Relaxed crystal structures

WMo2Al8 (C2/m), relaxed in r2SCAN:
{"group": "C2/m", "cell": {"a": 9.154, "b": 3.639, "c": 10.026, "beta": 100.98}, "sites": [["W", "2a", 0, 0, 0], ["Mo", "4i", 0.0953, 0, 0.6592], ["Al", "4i", 0.1859, 0, 0.2768], ["Al", "4i", 0.2726, 0, 0.9103], ["Al", "4i", 0.3679, 0, 0.5419], ["Al", "4i", 0.4609, 0, 0.1807]]}

WMoPt4 (Pmmm), relaxed in r2SCAN:
{"group": "Pmmm", "cell": {"a": 2.766, "b": 8.301, "c": 3.956}, "sites": [["Mo", "1a", 0, 0, 0], ["W", "1h", 0.5, 0.5, 0.5], ["Pt", "2m", 0, 0.337, 0], ["Pt", "2p", 0.5, 0.8364, 0.5]]}

MoIr2Pt6 (P-31m), relaxed in r2SCAN:
{"group": "P-31m", "cell": {"a": 4.815, "c": 6.732}, "sites": [["Mo", "1a", 0, 0, 0], ["Ir", "2c", "1/3", "2/3", 0], ["Pt", "6k", 0.3288, 0, 0.3259]]}

IrPt2 (P-3m1), no spin, relaxed in r2SCAN:
{"group": "P-3m1", "cell": {"a": 2.774, "c": 6.714}, "sites": [["Ir", "1a", 0, 0, 0], ["Pt", "2d", "1/3", "2/3", 0.3288]]}

WMoB8 (P-6m2), relaxed in r2SCAN:
{"group": "P-6m2", "cell": {"a": 2.949, "c": 10.947}, "sites": [["Mo", "1c", "1/3", "2/3", 0], ["W", "1f", "2/3", "1/3", 0.5], ["B", "2i", "2/3", "1/3", 0.1382], ["B", "2h", "1/3", "2/3", 0.2041], ["B", "2i", "2/3", "1/3", 0.2951], ["B", "2h", "1/3", "2/3", 0.361]]}

MoIrPt7 (Fmm2), relaxed in r2SCAN:
{"group": "Fmm2", "cell": {"a": 3.893, "b": 11.839, "c": 11.828}, "sites": [["Mo", "4a", 0, 0, 0], ["Ir", "4a", 0, 0, 0.3494], ["Pt", "4a", 0, 0, 0.6701], ["Pt", "8c", 0, 0.3385, 0.0069], ["Pt", "8c", 0, 0.1629, 0.1724], ["Pt", "8c", 0, 0.1631, 0.8411]]}

MoIrPt7 (Fmm2), relaxed in LDA:
{"group": "Fmm2", "cell": {"a": 3.854, "b": 11.699, "c": 11.683}, "sites": [["Mo", "4a", 0, 0, 0], ["Ir", "4a", 0, 0, 0.347], ["Pt", "4a", 0, 0, 0.6691], ["Pt", "8c", 0, 0.3382, 0.0056], ["Pt", "8c", 0, 0.1632, 0.1712], ["Pt", "8c", 0, 0.1634, 0.8399]]}

MoOsB4 (P-6m2), relaxed in r2SCAN:
{"group": "P-6m2", "cell": {"a": 2.913, "c": 7.514}, "sites": [["Mo", "1c", "1/3", "2/3", 0], ["Os", "1f", "2/3", "1/3", 0.5], ["B", "2i", "2/3", "1/3", 0.2065], ["B", "2h", "1/3", "2/3", 0.2982]]}

WMoB4 (P-6m2), no spin, relaxed in r2SCAN:
{"group": "P-6m2", "cell": {"a": 2.923, "c": 7.724}, "sites": [["Mo", "1c", "1/3", "2/3", 0], ["W", "1f", "2/3", "1/3", 0.5], ["B", "2i", "2/3", "1/3", 0.2089], ["B", "2h", "1/3", "2/3", 0.29]]}

MoIr5Pt2 (R-3m), relaxed in r2SCAN:
{"group": "R-3m", "cell": {"a": 5.501, "c": 53.402}, "sites": [["Mo", "6c", 0, 0, 0.3539], ["Mo", "6c", 0, 0, 0.7284], ["Ir", "18h", 0.8338, 0.1662, 0.0205], ["Ir", "18h", 0.1657, 0.8343, 0.0615], ["Ir", "6c", 0, 0, 0.4361], ["Ir", "18h", 0.8317, 0.1683, 0.1018], ["Pt", "6c", 0, 0, 0.1459], ["Pt", "18h", 0.4996, 0.5004, 0.1443]]}

MoIr5Pt3 (R-3m), relaxed in r2SCAN:
{"group": "R-3m", "cell": {"a": 5.502, "c": 60.378}, "sites": [["Mo", "6c", 0, 0, 0.6848], ["Mo", "6c", 0, 0, 0.3879], ["Ir", "18h", 0.166, 0.834, 0.0182], ["Ir", "18h", 0.834, 0.166, 0.0544], ["Ir", "6c", 0, 0, 0.7575], ["Ir", "18h", 0.1685, 0.8315, 0.0901], ["Pt", "6c", 0, 0, 0.1286], ["Pt", "18h", 0.5, 0.5, 0.1277], ["Pt", "3b", 0, 0, 0.5], ["Pt", "9d", 0.5, 0, 0.5]]}

MoIr5Pt3 (R-3m), relaxed in PBEsol:
{"group": "R-3m", "cell": {"a": 5.479, "c": 60.065}, "sites": [["Mo", "6c", 0, 0, 0.6849], ["Mo", "6c", 0, 0, 0.388], ["Ir", "18h", 0.1661, 0.8339, 0.0182], ["Ir", "18h", 0.834, 0.166, 0.0545], ["Ir", "6c", 0, 0, 0.7576], ["Ir", "18h", 0.1684, 0.8316, 0.0903], ["Pt", "6c", 0, 0, 0.1287], ["Pt", "18h", 0.5, 0.5, 0.1278], ["Pt", "3b", 0, 0, 0.5], ["Pt", "9d", 0.5, 0, 0.5]]}

MoPt5Si (P4/mmm), relaxed in r2SCAN:
{"group": "P4/mmm", "cell": {"a": 3.944, "c": 6.934}, "sites": [["Mo", "1c", 0.5, 0.5, 0], ["Si", "1b", 0, 0, 0.5], ["Pt", "1a", 0, 0, 0], ["Pt", "4i", 0, 0.5, 0.288]]}

MoIr5Pt3 (Imm2), relaxed in r2SCAN:
{"group": "Imm2", "cell": {"a": 3.866, "b": 8.254, "c": 8.27}, "sites": [["Mo", "2a", 0, 0, 0], ["Ir", "4d", 0, 0.3375, 0.3364], ["Ir", "4d", 0, 0.3412, 0.6577], ["Ir", "2a", 0, 0, 0.3184], ["Pt", "2a", 0, 0, 0.6687], ["Pt", "4d", 0, 0.3285, -0.0064]]}

MoIr5Pt3 (P42/mcm), relaxed in r2SCAN:
{"group": "P4_2/mcm", "cell": {"a": 11.684, "c": 3.866}, "sites": [["Mo", "4i", 0.2471, 0.2471, 0], ["Ir", "4i", 0.0852, 0.0852, 0], ["Ir", "8n", 0.0882, 0.7533, 0], ["Ir", "8n", 0.5906, 0.2491, 0], ["Pt", "4i", 0.4128, 0.4128, 0], ["Pt", "8n", 0.4126, 0.0865, 0]]}
